Relaxed structures: amorphous SiO2/HfO2 with an oxide layer of 50% Th and 50% Ti

Each slab has the added oxide between SiO2 below and HfO2 above. Learned potentials melted, quenched and relaxed it. DFT then relaxed only its middle, for up to 12 steps.

A slab (Hf24O112Si24Th4Ti4), relaxed in r2SCAN:
168
Lattice="10.5 0 0 0 10.5 0 0 0 29" pbc="T T F"
O 6.755 5.609 5.144
O 3.919 6.022 5.134
O 9.316 6.219 5.151
O 10.026 8.776 5.15
O 8.464 3.611 5.318
O 1.366 6.71 5.316
O 8.96 0.891 5.533
Si 8.218 5.173 5.717
Si 10.4 7.28 5.718
O 2.693 2.35 5.831
Si 5.292 5.45 5.817
O 5.055 3.831 5.885
O 0.951 0.298 5.998
Si 9.948 10.167 6
Si 8.991 2.382 6.237
Si 2.692 6.386 6.168
O 4.995 1.237 6.525
Si 4.161 2.634 6.502
O 0.071 2.704 6.51
Si 1.38 1.749 6.596
O 3.12 7.67 7.062
O 5.299 9.043 7.136
O 5.401 6.365 7.184
O 2.547 5.173 7.261
O 8.339 5.241 7.336
O 10.437 7.407 7.349
O 9.418 9.768 7.499
O 8.08 2.36 7.591
Si 5.199 0.071 7.651
Si 4.609 7.704 7.719
O 3.86 3.095 8.024
O 1.715 1.569 8.159
Si 9.597 8.398 8.348
O 6.625 0.3 8.359
O 3.906 0.121 8.63
Si 3.162 4.442 8.589
O 8.208 7.57 8.618
Si 8.342 5.941 8.777
Si 7.596 1.464 8.914
Si 2.461 0.608 9.289
O 4.548 8.055 9.284
O 4.19 5.384 9.403
O 9.775 5.639 9.516
O 7.136 5.285 9.599
O 2.054 4.031 9.69
O 8.744 0.736 9.803
O 9.979 8.908 9.838
O 6.719 2.335 9.998
O 2.271 9.594 9.965
Si 3.542 8.677 10.432
O 1.959 1.534 10.527
Si 8.978 9.889 10.718
Si 1.486 3.058 10.87
Si 4.176 6.078 10.873
O 10.445 3.585 11.044
O 3.059 7.235 11.016
O 7.54 9.125 11.006
Si 10.01 5.18 11.068
Si 7.015 5.438 11.207
O 5.751 6.564 11.22
Si 6.243 2.57 11.53
O 4.511 9.314 11.583
O 8.546 5.547 11.709
O 4.63 2.426 11.769
O 6.491 4.116 11.931
O 0.596 6.012 11.931
O 3.865 5.014 11.988
O 9.664 10.225 12.13
Ti 6.323 8.439 12.173
O 2.15 3.231 12.34
O 7.062 1.645 12.591
Si 3.718 3.538 12.594
O 7.259 7.179 13.063
O 1.953 0.29 13.334
O 1.865 8.087 13.523
O 6.511 9.708 13.464
Ti 0.837 6.683 13.648
O 4.635 7.605 13.743
Si 6.796 0.75 13.924
Th 3.697 9.661 13.988
O 4.12 3.668 14.125
O 9.624 5.127 14.065
O 9.933 7.805 14.088
Th 0.169 10.022 14.063
O 5.326 1.077 14.585
Hf 8.276 6.718 14.661
O 8.04 0.724 15.026
O 1.168 5.807 15.434
O 6.591 5.791 15.517
Ti 10.251 4.602 15.619
Hf 4.97 6.971 15.56
O 1.813 9.526 15.745
O 7.009 3.073 15.783
O 7.855 8.252 15.863
O 2.445 2.055 15.995
Th 4.613 2.742 16.016
O 10.067 2.724 15.997
O 4.831 8.929 15.978
Ti 8.317 2.179 16.445
O 8.999 5.638 16.445
O 3.529 5.92 16.355
Th 6.703 9.539 17.168
O 5.201 0.854 17.428
O 0.103 0.457 17.503
Hf 7.186 5.307 17.47
Hf 1.929 6.128 17.493
Hf 1.418 2.152 17.562
O 5.504 4.217 17.629
O 0.376 7.589 17.612
Hf 1.504 9.363 17.639
O 0.826 4.277 17.699
O 5.915 7.19 17.672
O 8.014 0.967 17.864
O 8.332 3.603 18.023
O 2.919 7.994 18.116
O 2.456 0.411 18.519
O 3.206 2.768 18.467
O 8.354 9.122 18.921
O 8.414 5.974 19.013
Hf 4.311 0.8 19.149
O 3.173 5.691 19.069
Hf 9.457 0.388 19.157
Hf 9.798 4.26 19.173
Hf 4.537 7.395 19.163
Hf 9.625 7.562 19.219
Hf 4.446 4.121 19.291
O 0.031 2.313 19.549
O 5.24 9.384 19.479
O 0.394 5.928 19.737
O 0.327 9.348 19.67
O 5.466 2.354 19.801
O 5.659 5.782 19.79
O 4.358 0.595 21.347
O 9.609 0.6 21.345
O 4.362 4.096 21.348
O 9.612 4.101 21.346
O 9.616 7.593 21.348
O 4.364 7.601 21.35
O 1.633 0.595 21.541
O 6.883 0.596 21.544
O 1.637 4.096 21.543
O 6.887 4.097 21.541
O 1.642 7.595 21.541
O 6.889 7.594 21.543
Hf 0.519 2.346 21.828
Hf 5.769 2.346 21.831
Hf 0.521 5.846 21.831
Hf 5.773 5.845 21.832
Hf 0.522 9.344 21.828
Hf 5.77 9.344 21.832
Hf 3.105 0.594 22.93
Hf 8.354 0.596 22.929
Hf 3.105 4.093 22.931
Hf 8.357 4.096 22.931
Hf 3.108 7.594 22.933
Hf 8.358 7.594 22.931
O 4.396 2.345 23.3
O 9.646 2.348 23.297
O 4.399 5.843 23.301
O 9.65 5.845 23.303
O 4.399 9.346 23.305
O 9.649 9.348 23.296
O 1.956 2.343 23.357
O 7.206 2.347 23.358
O 1.958 5.846 23.361
O 7.209 5.845 23.36
O 1.957 9.343 23.357
O 7.208 9.344 23.358

A slab (Hf24O112Si24Th4Ti4), relaxed in r2SCAN:
168
Lattice="10.5 0 0 0 10.5 0 0 0 29" pbc="T T F"
O 10.09 9.16 5.094
O 9.346 1.275 5.178
O 10.116 6.56 5.163
O 9.196 4.045 5.309
O 2.081 8.043 5.403
Si 0.441 7.893 5.675
O 7.469 5.895 5.844
Si 9.2 10.285 5.87
Si 9.087 5.543 5.955
O 4.703 9.292 5.993
O 7.614 9.796 5.966
Si 9.341 2.633 6.098
O 5.853 1.203 6.16
O 4.55 5.86 6.15
Si 3.198 8.731 6.475
Si 6.062 10.117 6.505
O 5.995 3.833 6.621
Si 6.083 5.442 6.617
O 0.166 2.857 7.001
Si 6.465 2.39 7.103
O 8.076 2.392 7.078
O 2.293 9.936 7.069
O 0.282 7.858 7.316
O 10.027 10.475 7.275
O 1.754 5.787 7.418
Si 3.392 6.002 7.351
O 9.614 5.577 7.531
O 3.493 7.612 7.628
Si 1.002 10.329 7.969
O 6.267 6.156 8.06
Si 0.398 6.431 8.127
O 6.15 9.936 8.121
O 3.85 4.76 8.321
Si 0.568 2.601 8.543
O 1.461 1.271 8.55
O 6.029 2.026 8.621
Si 6.175 0.566 9.291
O 9.639 2.299 9.251
O 0.793 9.468 9.364
O 1.345 3.548 9.621
Si 6.167 6.202 9.712
O 0.431 6.41 9.688
Si 4.436 4.703 9.841
O 7.617 0.663 10.046
O 6.08 4.54 9.974
O 4.558 6.325 10.178
O 5.112 0.347 10.439
Si 8.892 1.567 10.45
O 7.079 7.183 10.588
O 3.685 3.616 10.759
Si 0.138 9.558 10.831
Si 2.139 3.141 11
O 9.845 0.432 11.112
Si 10.255 6.614 11.129
O 9.667 8.214 11.074
O 2.067 1.583 11.427
O 9.126 5.471 11.411
O 8.447 2.728 11.476
O 1.252 9.597 12.043
O 0.864 6.688 12.232
O 1.554 3.973 12.255
Si 8.613 4.15 12.296
Ti 7.536 7.919 12.33
Th 5.686 0.744 12.539
Si 2.175 0.399 12.575
O 7.483 9.745 12.603
O 3.715 10.49 12.704
O 7.124 4.468 12.823
O 6.158 7.445 13.413
O 9.623 3.894 13.507
O 8.751 7.86 13.689
Si 1.995 4.321 13.771
O 3.567 4.566 13.835
O 1.576 0.813 14.003
O 5.07 2.204 14.116
Th 0.705 7.851 14.101
O 2.834 8.399 14.23
O 8.567 1.456 14.447
Th 5.649 4.363 14.427
O 1.357 5.643 14.495
Hf 8.274 10.012 14.588
O 6.265 -0.001 14.831
O 1.398 3.273 14.908
Ti 9.79 2.765 15.036
Ti 6.398 7.604 15.267
O 10.112 9.519 15.296
Si 3.45 8.892 15.611
O 3.554 0.018 15.726
O 6.55 5.952 15.781
Hf 1.922 1.41 15.93
Hf 5.234 1.294 16.041
O 4.839 8.164 16.006
O 7.563 8.723 16.235
O 10.474 1.646 16.254
O 6.353 3.028 16.281
O 9.717 4.156 16.302
Ti 0.854 5.238 16.271
O 0.084 6.835 16.296
O 3.551 2.49 16.615
O 2.326 8.418 16.713
O 2.474 5.846 17.24
Th 10.38 9.059 17.597
O 1.519 0.318 17.719
O 5.467 0.141 17.786
O 1.26 3.859 17.779
O 4.943 5.123 17.944
O 8.479 0.026 17.964
O 8.266 5.233 18.045
Si 2.438 7.322 17.973
Hf 6.637 3.987 18.056
Hf 6.965 9.197 18.249
Hf 3.276 3.883 18.327
Hf 9.858 3.815 18.494
O 8.099 2.698 18.711
O 1.097 7.641 18.773
O 3.758 7.619 18.813
O 8.731 8.085 18.756
O 5.31 2.738 18.918
O 6.442 7.576 19.349
O 2.985 2.206 19.44
Hf 1.53 0.871 19.64
Hf 4.8 0.963 19.614
O 10.412 2.204 19.588
Hf 8.694 1.035 19.668
Hf 4.894 6.267 19.66
Hf 8.293 6.372 19.661
O 3.356 4.928 20.045
O 9.914 5.067 20.022
O 10.257 10.206 20.026
O 6.746 10.457 20.024
O 6.664 5.051 20.073
O 3.231 10.27 20.115
O 1.438 6.208 21.75
O 1.443 0.96 21.753
O 4.955 0.955 21.757
O 8.454 0.96 21.755
O 4.954 6.205 21.752
O 8.442 6.21 21.753
O 1.443 3.684 21.944
O 4.946 3.679 21.941
O 8.444 3.683 21.945
O 1.449 8.935 21.939
O 4.951 8.932 21.945
O 8.45 8.933 21.95
Hf 3.195 4.798 22.231
Hf 6.695 4.802 22.236
Hf 10.193 4.803 22.234
Hf 3.2 10.051 22.236
Hf 6.702 10.05 22.239
Hf 10.199 10.055 22.237
Hf 1.444 2.218 23.335
Hf 4.947 2.217 23.336
Hf 8.447 2.217 23.336
Hf 1.446 7.468 23.33
Hf 4.948 7.465 23.333
Hf 8.448 7.465 23.337
O 3.197 0.926 23.704
O 6.703 0.927 23.708
O 10.2 0.926 23.71
O 3.196 6.175 23.695
O 6.697 6.175 23.709
O 10.193 6.176 23.705
O 3.196 3.367 23.761
O 6.692 3.368 23.765
O 10.194 3.369 23.763
O 3.197 8.615 23.761
O 6.697 8.617 23.767
O 10.202 8.618 23.763

A slab (Hf24O112Si24Th4Ti4), relaxed in r2SCAN:
168
Lattice="10.5 0 0 0 10.5 0 0 0 29" pbc="T T F"
O 8.869 8.301 5.071
O 10.175 5.834 5.192
O 0.759 0.532 5.328
O 6.502 7.397 5.318
O 6.655 10.052 5.321
O 0.396 3.266 5.374
O 6.299 2.237 5.457
O 8.28 4 5.472
O 0.887 8.255 5.633
Si 7.415 8.677 5.715
Si 10.03 7.358 5.759
Si 9.808 4.388 5.867
O 5.803 4.938 5.87
Si 6.811 3.659 6.064
Si 0.844 1.93 6.179
Si 6.358 0.833 6.302
Si 0.954 9.727 6.314
Si 6.037 6.415 6.513
O 2.39 1.992 6.742
O 4.859 0.7 7.018
O 2.43 9.941 6.982
O 7.738 0.859 7.201
O 4.779 7.23 7.155
O 9.678 7.114 7.322
O 10.159 9.803 7.336
O 10.222 1.77 7.378
O 7.6 8.695 7.358
Si 3.263 0.778 7.452
O 9.866 4.404 7.481
O 6.827 3.411 7.66
O 7.197 6.24 7.672
Si 9.21 0.554 7.848
Si 8.287 7.394 8.09
O 2.878 5.903 8.223
O 4.265 3.652 8.479
Si 3.914 7.117 8.498
Si 5.83 3.418 8.927
O 1.434 3.738 8.853
Si 2.885 4.429 8.934
Si 10.333 4.117 9.05
O 3.2 0.857 9.068
O 3.207 8.428 9.061
O 9.041 0.426 9.42
O 5.888 1.912 9.468
O 8.653 7.54 9.643
O 4.87 6.626 9.735
O 9.561 2.931 9.943
O 0.863 7.84 9.899
O 10.194 5.476 9.971
O 6.335 4.369 10.195
Si 10.018 7.053 10.441
Si 2.292 8.341 10.406
O 3.124 4.755 10.506
Si 9.089 1.486 10.649
Si 3.299 0.608 10.67
Si 3.98 6.039 10.938
Si 5.981 1.521 11.029
O 2.39 9.797 11.077
O 4.865 0.341 11.171
O 7.568 1.395 11.322
O 2.73 1.88 11.447
O 2.985 7.229 11.463
O 9.976 0.811 11.801
Si 6.058 4.267 11.82
O 5.47 2.759 11.976
O 9.927 7.599 11.952
O 4.89 5.449 12.145
Ti 2.392 2.788 13.028
O 1.857 4.499 12.973
O 7.129 4.562 12.957
Th 9.888 9.553 13.204
O 1.18 1.952 13.975
Th 3.27 5.673 14.128
O 8.104 8.615 14.095
O 3.802 3.234 14.207
O 1.469 9.49 14.179
Ti 7.098 4.73 14.837
O 5.408 5.881 14.857
O 3.677 7.983 14.87
Si 2.808 9.309 15.13
O 3.49 0.338 15.242
O 9.494 0.494 15.226
O 8.231 3.366 15.23
O 8.039 6.204 15.317
Si 7.869 7.83 15.48
O 6.324 1.068 15.636
Hf 4.629 2.079 15.8
Th 1.081 1.092 15.967
Hf 8.124 1.639 16.174
O 5.878 3.757 16.178
O 6.404 8.104 16.212
O 3.253 5.709 16.33
Ti 4.806 6.701 16.455
O 9.042 8.374 16.492
O 2.584 2.797 16.637
O 2.081 9.252 16.598
O 10.145 2.452 17.124
O 4.823 2.118 17.839
O 5.723 6.035 17.883
O 7.939 0.103 18.025
O 4.019 7.787 17.958
O 7.731 2.587 18.056
Ti 2.47 3.79 18.137
O 0.675 0.033 18.194
Hf 6.032 3.88 18.248
Hf 9.526 9.172 18.21
O 0.839 4.803 18.275
O 7.896 5.026 18.275
Th 6.042 9.081 18.301
Hf 9.484 3.837 18.42
O 4.072 10.28 18.454
O 4.048 4.471 18.598
Hf 2.417 9.031 18.595
O 0.511 7.903 18.721
O 8.136 8.052 19.061
O 2.347 2.34 19.359
Hf 4.327 1.335 19.677
Hf 4.269 6.332 19.681
Hf 7.732 1.317 19.756
Hf 0.924 6.263 19.832
Hf 7.548 6.324 19.807
Hf 0.691 1.158 19.858
O 9.585 2.505 19.913
O 6.035 2.495 19.957
O 2.607 7.537 19.985
O 5.827 7.606 20.008
O 6.079 0.001 20.165
O 9.52 5.382 20.198
O 9.481 10.389 20.206
O 2.468 5.073 20.309
O 5.981 5.062 20.252
O 2.321 10.375 20.267
O 4.231 1.047 21.893
O 0.727 1.052 21.893
O 7.735 1.051 21.897
O 0.731 6.303 21.905
O 4.233 6.298 21.902
O 7.738 6.3 21.901
O 0.734 3.775 22.101
O 4.23 3.771 22.091
O 7.736 3.774 22.096
O 0.735 9.022 22.093
O 4.236 9.02 22.087
O 7.739 9.023 22.091
Hf 2.484 4.889 22.389
Hf 5.983 4.888 22.382
Hf 9.485 4.891 22.39
Hf 2.485 10.137 22.373
Hf 5.987 10.138 22.376
Hf 9.486 10.142 22.379
Hf 0.733 2.3 23.483
Hf 4.231 2.3 23.478
Hf 7.733 2.302 23.483
Hf 0.736 7.556 23.488
Hf 4.237 7.554 23.483
Hf 7.738 7.554 23.484
O 2.481 1.006 23.844
O 5.982 1.007 23.849
O 9.483 1.009 23.854
O 2.485 3.448 23.916
O 5.98 3.448 23.906
O 9.482 3.451 23.915
O 2.485 6.261 23.859
O 5.988 6.258 23.854
O 9.485 6.261 23.863
O 2.488 8.703 23.907
O 5.987 8.7 23.905
O 9.487 8.705 23.911

A slab (Hf24O112Si24Th4Ti4), relaxed in r2SCAN:
168
Lattice="10.5 0 0 0 10.5 0 0 0 29" pbc="T T F"
O 4.819 0.511 5.107
O 2.461 5.691 5.27
O 5.513 8.206 5.258
O 10.147 10.12 5.347
O 2.208 0.648 5.435
O 5.112 5.533 5.447
O 7.657 6.452 5.412
O 1.726 8.403 5.373
O 7.354 10.024 5.374
O 3.628 3.132 5.461
O 10.402 6.494 5.641
Si 5.764 9.775 5.702
Si 3.611 1.467 5.783
Si 3.704 4.766 5.873
Si 6.106 6.777 5.85
Si 1.471 6.856 5.908
Si 1.202 9.896 5.853
Si 8.765 9.824 6.191
Si 8.962 6.721 6.382
O 8.879 8.307 6.787
O 5.441 9.821 7.309
O 8.666 0.412 7.381
O 3.866 1.414 7.384
O 8.414 3.063 7.529
O 3.632 4.993 7.494
O 1.766 6.825 7.517
O 6.324 6.992 7.456
O 1.096 9.805 7.457
O 8.94 5.704 7.662
Si 5.03 0.634 8.2
Si 7.987 1.631 8.178
O 6.371 1.542 8.251
Si 3.048 6.274 8.338
Si 8.961 4.293 8.459
O 4.09 7.516 8.537
O 0.04 3.918 8.819
Si 5.641 7.11 8.919
Si 1.149 9.996 9.072
O 2.362 0.441 9.525
O 10.4 0.384 9.512
O 2.258 5.628 9.602
O 5.711 5.616 9.607
O 4.767 0.072 9.656
O 8.315 1.633 9.758
Si 1.169 4.457 9.924
O 8.176 4.566 9.89
O 6.216 8.194 9.945
O 1.136 8.736 10.124
Si 9.112 0.398 10.418
O 2.107 3.252 10.43
O 8.37 9.472 10.39
Si 3.517 0.234 10.64
Si 6.583 4.65 10.592
O 6.178 3.187 11.011
O 0.207 4.935 11.135
Si 6.921 9.125 11.072
O 6.307 0.007 11.609
O 3.67 1.526 11.586
O 3.144 9.472 11.575
Si 1.615 8.903 11.714
Ti 9.061 5.136 11.799
Si 2.491 2.615 11.861
O 7.101 5.501 11.879
O 9.225 0.923 11.953
O 1.152 1.93 12.408
O 7.069 8.304 12.443
O 9.228 6.81 12.517
O 1.546 7.564 12.564
O 0.65 9.932 12.589
Th 6.952 1.746 12.781
Si 0.061 0.924 13.003
O 3.066 3.614 12.967
O 8.623 3.851 13.034
Si 8.101 7.622 13.435
O 5.99 3.475 13.845
Ti 7.226 4.716 13.979
Ti 0.325 7.45 13.981
O 9.792 1.555 14.246
O 0.312 5.788 14.328
O 9.138 8.484 14.297
O 7.263 6.577 14.352
Si 3.137 3.566 14.592
O 7.022 1.053 14.965
O 4.083 2.299 15.165
O 3.399 5.006 15.196
O 1.505 0.361 15.308
O 1.742 3.083 15.342
O 7.509 4.457 15.723
O 1.005 7.833 15.717
Hf 9.977 2.276 16.181
O 7.056 8.232 16.271
Th 1.432 5.461 16.392
Ti 7.231 6.393 16.44
Hf 2.667 1.496 16.484
O 10.131 4.163 16.472
Hf 7.65 10.07 16.452
O 9.611 10.491 16.456
Th 6.069 2.622 16.58
Hf 0.876 9.588 16.692
O 5.703 5.831 17.023
O 6.026 0.376 17.393
O 8.268 2.246 17.408
O 2.77 10.213 17.467
O 0.921 1.937 17.58
O 3.629 2.632 17.878
O 3.09 6.14 17.898
O 8.042 6.308 18.088
O 8.031 9.614 18.428
O 0.541 5.912 18.63
O 0.672 9.535 18.711
O 6.053 2.856 18.807
O 4.543 8.544 19.059
Th 5.657 6.314 19.256
Hf 6.065 9.888 19.286
Hf 0.684 2.454 19.531
Hf 8.014 2.623 19.543
O 9.695 3.829 19.547
Hf 2.858 9.694 19.475
Hf 9.212 5.895 19.65
Hf 2.296 5.994 19.602
O 4.481 0.596 19.764
O 9.666 1.219 19.815
Hf 4.221 2.684 19.753
Hf 9.46 9.596 19.794
O 4.334 4.715 19.906
O 1.866 4.04 20.143
O 7.131 0.879 20.233
O 1.981 1.022 20.164
O 7.346 4.613 20.15
O 9.718 7.715 20.167
O 2.126 7.909 20.197
O 6.837 8.014 20.183
O 3.235 2.639 21.774
O 8.488 2.639 21.792
O 3.231 6.137 21.774
O 8.483 6.142 21.791
O 8.492 9.649 21.793
O 3.237 9.652 21.775
O 0.706 2.639 21.979
O 5.962 2.641 21.984
O 0.703 6.138 21.975
O 5.957 6.143 21.978
O 0.708 9.64 21.98
O 5.963 9.644 21.983
Hf 1.823 0.891 22.261
Hf 7.077 0.892 22.278
Hf 1.819 4.389 22.258
Hf 7.073 4.391 22.274
Hf 1.818 7.889 22.257
Hf 7.072 7.892 22.275
Hf 4.482 2.64 23.365
Hf 9.74 2.636 23.375
Hf 4.481 6.14 23.363
Hf 9.737 6.137 23.374
Hf 4.485 9.644 23.363
Hf 9.742 9.639 23.375
O 3.192 0.895 23.736
O 3.188 4.392 23.731
O 8.442 4.39 23.748
O 3.189 7.893 23.726
O 8.443 7.891 23.748
O 0.389 0.888 23.795
O 5.632 0.891 23.797
O 8.446 0.891 23.754
O 0.385 4.388 23.793
O 5.628 4.394 23.792
O 0.385 7.885 23.79
O 5.627 7.891 23.794

A slab (Hf24O112Si24Th4Ti4), relaxed in r2SCAN:
168
Lattice="10.5 0 0 0 10.5 0 0 0 29" pbc="T T F"
O 3.032 5.545 5.103
O 1.016 7.548 5.137
O 3.666 2.724 5.179
O 10.329 9.98 5.328
O 8.821 7.913 5.404
O 6.169 8.656 5.527
O 4.324 0.111 5.564
O 1.853 0.997 5.71
O 9.912 2.078 5.824
O 6.963 6.157 5.767
Si 2.386 6.914 5.784
O 3.54 8.05 5.765
Si 10.304 8.427 5.806
Si 3.625 4.202 5.869
Si 3.38 1.358 6.031
Si 0.332 0.782 6.146
Si 7.364 7.682 6.071
Si 4.714 9.126 6.109
O 5.187 4.408 6.236
O 7.902 3.769 6.256
O 10.488 4.592 6.548
Si 6.7 4.818 6.613
Si 9.413 3.357 6.691
O 2.556 3.998 7.092
O 1.871 6.428 7.268
O 10.494 8.426 7.436
Si 1.29 4.928 7.504
O 3.558 1.579 7.638
O 0.295 0.471 7.75
O 7.48 7.823 7.67
O 4.841 9.188 7.71
O 6.757 5.049 8.225
O 9.469 2.91 8.252
Si 10.331 9.633 8.525
O 4.723 3.605 8.852
Si 3.991 2.197 9.038
O 0.821 4.649 9.012
O 8.913 5.575 9.048
Si 7.662 6.672 9.019
Si 4.949 9.838 9.191
O 8.886 9.959 9.193
Si 9.765 4.184 9.355
O 4.886 0.923 9.563
Si 5.686 4.743 9.624
O 0.882 9.149 9.656
O 3.644 9.094 9.849
O 6.161 6.387 9.887
O 6.291 9.324 9.938
O 2.882 2.656 10.155
O 8.261 7.685 10.19
Si 7.918 9.264 10.319
O 6.644 3.864 10.638
Si 2.167 9.139 10.607
O 4.247 5.08 10.659
O 9.669 3.677 10.852
Si 3.44 3.752 11.236
O 2.143 0.09 11.336
Th 4.585 7.432 11.63
O 2.309 7.861 11.564
O 8.163 9.796 11.806
O 4.636 2.914 12.017
Si 6.3 3.26 12.1
O 2.355 4.168 12.324
O 0.201 1.7 12.405
O 6.74 1.736 12.445
O 4.711 9.415 12.503
Si 1.159 0.446 12.573
Ti 10.188 3.639 12.679
O 10.354 5.479 12.819
O 0.175 9.757 13.026
O 6.482 4.287 13.294
Th 4.774 0.798 13.427
O 8.799 2.967 13.498
O 4.946 6.49 13.467
Th 9.928 7.453 13.518
Th 8.6 0.695 13.579
O 7.844 6.936 13.714
O 2.285 0.727 13.754
Ti 2.421 4.06 14.209
O 0.861 3.46 14.428
Hf 6.474 5.848 14.499
O 6.533 10.432 14.571
O 3.847 2.922 14.84
O 9.053 9.129 15.046
O 2.753 5.554 15.221
O 1.664 8.627 15.229
Ti 2.174 10.366 15.41
O 0.053 6.307 15.518
O 4.011 10.34 15.531
O 6.248 2.508 15.689
O 8.115 4.514 15.995
O 5.733 7.42 15.954
O 8.736 1.762 16.127
Si 4.851 3.267 16.085
O 5.311 4.85 16.132
Hf 5.738 9.388 16.136
Hf 1.803 6.917 16.194
Si 7.676 2.979 16.413
O 1.254 0.891 16.477
Si 8.898 8.796 16.631
O 8.662 7.252 16.98
Hf 9.565 5.473 17.198
O 7.49 9.497 17.17
O 10.054 9.557 17.448
O 4.191 2.942 17.49
Hf 5.021 6.28 17.535
Hf 10.055 1.052 17.619
O 3.292 7.403 17.618
O 10.292 3.539 17.791
O 7.276 3.101 17.972
O 0.994 6.269 18.002
O 5.11 9.592 18.006
O 6.434 6.541 18.795
O 3.845 5.331 18.916
O 8.404 0.76 18.994
O 9.141 5.63 19.167
Hf 7.097 9.687 19.249
O 0.486 1.568 19.283
Hf 2.412 6.662 19.315
Hf 3.799 3.152 19.425
O 3.252 1.277 19.459
Ti 0.215 3.264 19.552
Hf 4.043 10.041 19.73
O 5.923 0.761 19.827
Hf 7.268 2.281 19.753
O 8.469 8.368 20.036
O 2.531 8.535 20.014
O 1.97 3.831 20.114
O 5.604 3.433 20.249
Hf 7.778 6.5 20.158
O 8.998 3.245 20.316
O 5.606 8.735 20.334
O 0.323 4.942 21.889
O 3.833 4.941 21.885
O 7.329 4.941 21.889
O 0.327 10.194 21.889
O 3.834 10.196 21.884
O 7.337 10.191 21.893
O 0.327 2.417 22.078
O 3.83 2.42 22.078
O 7.328 2.413 22.078
O 0.331 7.67 22.08
O 3.835 7.671 22.069
O 7.337 7.666 22.08
Hf 2.078 3.537 22.371
Hf 5.581 3.538 22.372
Hf 9.077 3.536 22.371
Hf 2.084 8.789 22.367
Hf 5.588 8.789 22.367
Hf 9.084 8.789 22.378
Hf 0.33 0.953 23.47
Hf 3.832 0.954 23.467
Hf 7.33 0.952 23.473
Hf 0.328 6.203 23.469
Hf 3.831 6.206 23.462
Hf 7.33 6.201 23.471
O 2.079 4.917 23.835
O 5.582 4.915 23.841
O 9.079 4.912 23.841
O 2.086 10.165 23.834
O 5.582 10.165 23.836
O 9.085 10.164 23.85
O 2.079 2.106 23.898
O 5.579 2.107 23.902
O 9.078 2.104 23.898
O 2.085 7.356 23.892
O 5.579 7.357 23.892
O 9.081 7.354 23.905
